Relaxed surfaces of NiGeTe (P213)

Miller indices refer to the conventional cell with roughly a = 6.0 Å. A slab's termination, or an adsorbate's site, needn't be the most stable one. Unless it was free, the lattice is the bulk crystal's, which may come from another functional.

A (100) slab (8 Ge, 8 Ni and 8 Te atoms), relaxed in r2SCAN:
24
Lattice="6.0616 0 0 0 6.0616 0 0 0 24.9398" pbc="T T F"
Te 0.902 5.101 7.124
Ge 2.053 1.925 7.637
Ni 3.095 6.004 8.07
Ni 0.097 2.96 8.191
Ge 5.324 0.69 8.631
Te 3.853 3.742 8.573
Te 2.202 0.914 10.264
Ge 0.787 4.018 10.263
Ni 5.989 0.065 10.929
Ni 2.983 3.211 10.997
Te 5.274 2.369 11.705
Ge 3.833 5.371 11.707
Ge 2.229 2.34 13.233
Te 0.788 5.4 13.235
Ni 3.078 0.18 13.943
Ni 0.073 3.096 14.011
Ge 5.275 0.987 14.677
Te 3.859 3.945 14.675
Ge 0.737 3.721 16.309
Te 2.208 0.711 16.367
Ni 5.964 5.99 16.749
Ni 2.967 2.974 16.87
Ge 4.009 4.955 17.303
Te 5.16 2.07 17.815

A (210) slab (16 Ge, 16 Ni and 16 Te atoms), relaxed in r2SCAN:
48
Lattice="6.0616 0 0 0 13.5541 0 0 0 25.0531" pbc="T T F"
Te 3.922 3.728 7.918
Te 4.723 0.251 8.021
Ge 5.641 10.4 8.387
Te 1.011 5.79 8.544
Ge 4.225 7.169 8.597
Ni 0.211 8.226 8.562
Te 2.476 9.329 8.618
Ni 3.613 11.564 8.595
Ni 2.704 1.666 8.704
Ge 0.292 2.597 8.869
Ge 1.813 13.071 8.967
Ni 3.21 5.482 9.792
Ni 5.886 12.212 9.8
Ge 5.421 5.072 10.71
Ge 3.886 1.709 10.888
Te 5.206 8.446 10.894
Te 3.705 11.789 11.028
Ni 6.008 2.791 11.156
Ni 2.849 9.413 11.232
Te 2.291 3.759 11.444
Ge 2.163 7.061 11.389
Te 0.764 0.437 11.515
Ge 0.669 10.615 11.464
Ni 0.041 6.64 12.471
Ni 3.072 0.137 12.582
Te 3.795 6.34 13.538
Te 5.322 3.018 13.609
Ge 3.7 9.716 13.589
Ge 5.194 13.271 13.664
Ni 5.88 10.918 13.821
Ni 2.977 3.986 13.897
Te 0.674 8.542 14.025
Ge 0.855 5.068 14.165
Te 2.175 11.886 14.159
Ge 2.391 1.705 14.343
Ni 0.179 1.296 15.261
Ni 2.855 8.119 15.253
Ge 4.843 7.26 16.086
Ge 3.323 4.18 16.184
Ni 5.735 5.111 16.349
Te 5.506 11.002 16.435
Te 4.042 0.987 16.509
Ni 0.583 8.767 16.458
Ni 3.242 12.106 16.491
Ge 1.194 13.163 16.456
Ge 2.61 9.931 16.666
Te 1.692 6.526 17.032
Te 0.891 3.049 17.135

A (211) slab (20 Ge, 20 Ni and 20 Te atoms), relaxed in r2SCAN with the first 18 atoms held:
60
Lattice="8.5724 0 0 0 10.499 0 0 0 26.4956" pbc="T T F"
Ge 5.35 2.191 11.419
Te 7.45 4.791 11.385
Ni 4.286 0.032 11.942
Ni 0.079 0.032 12.079
Te 3.266 8.291 12.623
Ge 1.079 5.69 12.657
Ge 0 2.191 13.262
Ni 6.429 3.402 13.271
Ni 2.064 3.532 13.317
Te 4.286 4.791 13.329
Ge 6.429 7.427 13.271
Te 6.429 10.124 13.271
Te 3.164 1.292 13.86
Ge 1.064 9.19 13.894
Ni 0 7.032 14.416
Ni 4.366 7.032 14.554
Ge 5.366 2.191 15.131
Te 7.552 4.791 15.097
Te 3.199 4.424 7.416
Te 4.602 1.185 8.018
Ge 1.475 2.375 8.045
Ge 0.193 9.875 8.131
Te 6.764 6.938 8.154
Ni 2.303 0.239 8.381
Te 3.015 8.288 8.524
Ni 6.511 10.228 8.627
Ni 0.519 7.599 8.727
Ge 6.496 4.267 8.819
Ge 1.292 5.448 9.041
Ni 0.051 3.489 9.503
Ni 4.413 3.494 9.506
Te 7.593 1.275 10.177
Ge 5.144 9.128 10.208
Ge 4.246 5.726 10.678
Ge 2.205 0.357 10.778
Te 2.22 3.053 10.826
Ni 2.138 6.906 10.757
Ni 6.31 7.035 10.768
Te 8.533 8.289 10.974
Te 2.151 6.571 15.681
Ge 2.218 3.875 15.771
Ni 2.266 10.353 15.799
Ni 6.374 10.479 15.829
Te 0.005 1.279 15.864
Ge 4.362 9.066 15.919
Ge 5.204 5.565 16.248
Te 7.517 8.209 16.517
Ni 4.254 3.533 17.037
Ni 0.101 3.592 16.988
Ge 1.474 8.925 17.568
Te 3.637 1.11 17.738
Ni 1.151 0.698 18
Ni 6.551 6.43 17.992
Ge 7.377 0.113 18.066
Ge 0.217 5.67 18.055
Ni 2.23 6.798 18.202
Te 6.505 3.882 18.53
Te 4.497 7.873 18.488
Ge 1.551 2.888 18.596
Te 3.239 4.755 19.228

A (221) slab (24 Ge, 24 Ni and 24 Te atoms), relaxed in r2SCAN with the first 28 atoms held:
72
Lattice="8.5724 0 0 4.2862 12.8586 0 0 0 26.1175" pbc="T T F"
Te 3.164 6.395 10.888
Ge 10.715 9.636 10.905
Ni 2.143 0.635 11.209
Ni 6.35 0.767 11.171
Te 6.429 4.694 11.369
Ge 5.366 7.863 11.407
Te 3.266 2.824 11.898
Ge 8.572 12.499 11.901
Ni 4.286 9.975 12.069
Ni 8.652 10.054 12.181
Ge 9.636 4.291 12.417
Te 8.572 7.518 12.475
Ge 6.429 2.492 12.926
Te 11.736 12.11 12.908
Ni 2.143 6.35 13.229
Ni 6.35 6.482 13.192
Ge 1.079 0.72 13.427
Te 6.429 10.409 13.389
Ge 4.286 5.355 13.921
Te 3.266 8.538 13.919
Ni 8.572 2.831 14.09
Ni 4.366 2.91 14.202
Ge 9.636 10.006 14.438
Te 4.286 0.374 14.496
Te 7.45 4.967 14.929
Ge 6.429 8.207 14.946
Ni 10.715 12.065 15.25
Ni 6.35 12.197 15.212
Te 2.829 6.198 7.205
Te 7.623 3.748 7.669
Ge 9.6 9.44 7.835
Ge 4.407 12.63 7.842
Te 4.569 8.697 7.996
Ni 8.4 11.33 8.199
Ni 1.008 2.18 8.403
Te 3.011 0.723 8.636
Ni 7.179 1.524 8.586
Ge 5.498 5.585 8.584
Ge 2.216 4.17 8.932
Ni 10.786 7.936 9.076
Te 10.497 12.157 9.073
Ni 6.442 7.649 9.25
Ni 3.66 10.483 9.382
Ge 5.167 2.252 9.509
Ge 8.65 6.752 9.733
Te 7.47 9.841 9.875
Ni 4.276 4.283 10.126
Ni 8.678 4.355 10.067
Te 8.586 1.845 10.626
Ge 5.413 11.45 10.561
Te 2.14 3.244 15.346
Ge 9.614 6.456 15.35
Te 7.556 1.513 15.978
Ge 4.272 11.169 16.023
Ni 8.544 8.53 16.196
Ni 4.295 8.709 16.258
Ge 5.314 3.034 16.458
Te 4.224 6.094 16.652
Ge 2.154 0.99 16.822
Te 7.526 10.729 17.032
Ni 1.948 4.894 17.21
Ni 6.447 5.016 17.215
Ge 9.815 12.584 17.357
Te 10.679 9.138 17.625
Ge 8.408 3.941 17.815
Ni 4.135 1.577 17.927
Ni 8.919 1.681 18.084
Ge 9.743 6.792 18.068
Ge 5.252 9.684 18.207
Te 7.218 7.167 18.283
Te 12.458 12.185 18.793
Te 2.405 3.021 19.03
